Relaxed structures from a DFT study of CHC adsorbed on Mo(111)

They can include metastable forms and reference structures, such as a clean host or a free molecule. Learned potentials proposed many of the starting structures, and made any amorphous part.

A slab (C2HMo84), relaxed in rev-vdW-DF2 with the first 42 atoms held:
87
Lattice="11.7814 0 0 -5.8907 10.203 0 0 0 25" pbc="T T F"
Mo 9.257 0.486 6
Mo 1.683 1.943 6
Mo 5.891 3.401 6
Mo -1.683 4.859 6
Mo 2.525 6.316 6
Mo 6.732 7.774 6
Mo -0.841 9.231 6
Mo 6.732 0.972 6.909
Mo -0.841 2.429 6.909
Mo 3.366 3.887 6.909
Mo 7.574 5.344 6.909
Mo 0 6.802 6.909
Mo 4.208 8.26 6.909
Mo -3.366 9.717 6.909
Mo 0 0 7.818
Mo 4.208 1.458 7.818
Mo 8.415 2.915 7.818
Mo 0.842 4.373 7.818
Mo 5.049 5.83 7.818
Mo -2.525 7.288 7.818
Mo 1.683 8.745 7.818
Mo 9.257 0.486 8.727
Mo 1.683 1.943 8.727
Mo 5.891 3.401 8.727
Mo -1.683 4.859 8.727
Mo 2.525 6.316 8.727
Mo 6.732 7.774 8.727
Mo -0.841 9.231 8.727
Mo 6.732 0.972 9.636
Mo -0.841 2.429 9.636
Mo 3.366 3.887 9.636
Mo 7.574 5.344 9.636
Mo 0 6.802 9.636
Mo 4.208 8.26 9.636
Mo -3.366 9.717 9.636
Mo 0 0 10.545
Mo 4.208 1.458 10.545
Mo 8.415 2.915 10.545
Mo 0.842 4.373 10.545
Mo 5.049 5.83 10.545
Mo -2.525 7.288 10.545
Mo 1.683 8.745 10.545
Mo 9.257 0.492 11.468
Mo 1.678 1.945 11.467
Mo 5.889 3.402 11.453
Mo -1.688 4.854 11.463
Mo 2.534 6.311 11.467
Mo 6.733 7.77 11.469
Mo -0.838 9.234 11.463
Mo 6.735 0.969 12.394
Mo -0.836 2.423 12.407
Mo 3.367 3.877 12.406
Mo 7.567 5.341 12.403
Mo 0.001 6.796 12.391
Mo 4.206 8.254 12.401
Mo -3.372 9.707 12.392
Mo 4.192 1.453 13.289
Mo 8.396 2.923 13.307
Mo 0.834 4.37 13.294
Mo 5.054 5.817 13.305
Mo -2.518 7.296 13.285
Mo 1.688 8.739 13.286
Mo 5.883 10.201 13.297
Mo 9.274 0.497 14.282
Mo 1.68 1.926 14.279
Mo 5.883 3.343 14.255
Mo -1.674 4.833 14.265
Mo 2.528 6.318 14.275
Mo 6.712 7.788 14.277
Mo -0.856 9.233 14.272
Mo 6.757 0.891 15.014
Mo -0.842 2.412 15.041
Mo 0.001 6.796 15.007
Mo 4.193 8.265 15.036
Mo -3.369 9.708 15.027
Mo 3.273 3.901 15.068
Mo 7.651 5.456 15.061
Mo 4.239 1.438 15.764
Mo 8.301 2.933 15.778
Mo 0.809 4.393 15.766
Mo 5.048 5.748 15.784
Mo -2.484 7.329 15.77
Mo 1.683 8.727 15.755
Mo 5.891 10.193 15.757
C 6.464 4.091 16.222
C 5.128 3.557 16.387
H 4.986 2.864 17.28

A slab (C2HMo84), relaxed in rev-vdW-DF2 with the first 42 atoms held:
87
Lattice="11.7814 0 0 -5.8907 10.203 0 0 0 25" pbc="T T F"
Mo 9.257 0.486 6
Mo 1.683 1.943 6
Mo 5.891 3.401 6
Mo -1.683 4.859 6
Mo 2.525 6.316 6
Mo 6.732 7.774 6
Mo -0.841 9.231 6
Mo 6.732 0.972 6.909
Mo -0.841 2.429 6.909
Mo 3.366 3.887 6.909
Mo 7.574 5.344 6.909
Mo 0 6.802 6.909
Mo 4.208 8.26 6.909
Mo -3.366 9.717 6.909
Mo 0 0 7.818
Mo 4.208 1.458 7.818
Mo 8.415 2.915 7.818
Mo 0.842 4.373 7.818
Mo 5.049 5.83 7.818
Mo -2.525 7.288 7.818
Mo 1.683 8.745 7.818
Mo 9.257 0.486 8.727
Mo 1.683 1.943 8.727
Mo 5.891 3.401 8.727
Mo -1.683 4.859 8.727
Mo 2.525 6.316 8.727
Mo 6.732 7.774 8.727
Mo -0.841 9.231 8.727
Mo 6.732 0.972 9.636
Mo -0.841 2.429 9.636
Mo 3.366 3.887 9.636
Mo 7.574 5.344 9.636
Mo 0 6.802 9.636
Mo 4.208 8.26 9.636
Mo -3.366 9.717 9.636
Mo 0 0 10.545
Mo 4.208 1.458 10.545
Mo 8.415 2.915 10.545
Mo 0.842 4.373 10.545
Mo 5.049 5.83 10.545
Mo -2.525 7.288 10.545
Mo 1.683 8.745 10.545
Mo 9.253 0.49 11.471
Mo 1.686 1.941 11.467
Mo 5.89 3.402 11.451
Mo -1.694 4.855 11.465
Mo 2.526 6.313 11.461
Mo 6.736 7.774 11.465
Mo -0.842 9.238 11.465
Mo 6.736 0.975 12.404
Mo -0.842 2.424 12.402
Mo 3.363 3.881 12.392
Mo 7.566 5.338 12.408
Mo -0.005 6.798 12.39
Mo 4.203 8.265 12.392
Mo -3.372 9.712 12.406
Mo -0.002 0.001 13.3
Mo 4.221 1.464 13.305
Mo 8.397 2.913 13.305
Mo 0.825 4.367 13.285
Mo 5.048 5.838 13.29
Mo -2.531 7.29 13.291
Mo 1.683 8.728 13.287
Mo 9.277 0.487 14.285
Mo 1.676 1.92 14.28
Mo 5.838 3.43 14.255
Mo -1.689 4.851 14.273
Mo 2.529 6.319 14.269
Mo 6.711 7.776 14.273
Mo -0.875 9.231 14.268
Mo -0.839 2.427 15.037
Mo 3.276 3.897 15.016
Mo -0.012 6.796 15.007
Mo 4.194 8.26 15.025
Mo -3.383 9.716 15.04
Mo 6.786 0.841 15.06
Mo 7.628 5.407 15.071
Mo 4.269 1.54 15.779
Mo 8.342 2.951 15.787
Mo 0.81 4.376 15.756
Mo 5.007 5.796 15.765
Mo -2.505 7.299 15.762
Mo 1.688 8.682 15.771
Mo 5.882 10.198 15.758
C 6.19 2.546 16.22
C 6.396 3.97 16.385
H 5.856 4.436 17.273
